Relaxed structures: Fm-3m PbSe(100) on P42/mnm SnO2(100)

3 cells of PbSe(100) on 4 of SnO2(100), with [001] along [001]; the film is strained by +4.3% and +3.1% in the plane and −1.0% along its normal. The learned potential PET-MAD placed the film on the substrate, for up to three pairs of terminations. DFT then relaxed up to 6 Å on each side of the interface, with the rest of the substrate held and the rest of the film rigid, and the same atoms of each slab alone.

The strained slab of Fm-3m PbSe(100) alone (24 Pb and 24 Se atoms), relaxed in r2SCAN+rVV10:
48
Lattice="-6.4097 0 0 -3.2048 -9.5039 0 0 0 34.56" pbc="T T F"
Se -6.844 -8.285 6.636
Se -3.881 -5.121 6.639
Se -6.742 -1.922 6.64
Pb -3.913 -8.06 6.692
Pb -6.778 -4.856 6.692
Pb -3.813 -1.709 6.695
Pb -6.992 -8.139 9.533
Pb -3.682 -4.975 9.538
Pb -6.955 -1.805 9.543
Se -3.678 -8.227 9.559
Se -6.987 -5.058 9.559
Se -3.636 -1.891 9.561
Se -6.935 -8.154 12.714
Pb -3.731 -8.154 12.714
Pb -6.935 -4.986 12.714
Se -3.731 -4.986 12.714
Se -6.935 -1.818 12.714
Pb -3.731 -1.818 12.714
Pb -6.935 -8.154 15.757
Se -3.731 -8.154 15.757
Se -6.935 -4.986 15.757
Pb -3.731 -4.986 15.757
Pb -6.935 -1.818 15.757
Se -3.731 -1.818 15.757
Se -6.935 -8.154 18.8
Pb -3.731 -8.154 18.8
Pb -6.935 -4.986 18.8
Se -3.731 -4.986 18.8
Se -6.935 -1.818 18.8
Pb -3.731 -1.818 18.8
Pb -6.935 -8.154 21.843
Se -3.731 -8.154 21.843
Se -6.935 -4.986 21.843
Pb -3.731 -4.986 21.843
Pb -6.935 -1.818 21.843
Se -3.731 -1.818 21.843
Se -6.921 -8.224 25.057
Pb -3.716 -8.163 25.071
Se -3.716 -5.056 25.057
Pb -6.921 -4.995 25.071
Se -6.921 -1.888 25.057
Pb -3.716 -1.827 25.071
Se -3.688 -8.306 27.934
Pb -6.99 -8.054 27.897
Se -6.893 -5.138 27.934
Pb -3.785 -4.886 27.897
Se -3.688 -1.97 27.934
Pb -0.581 -1.718 27.897
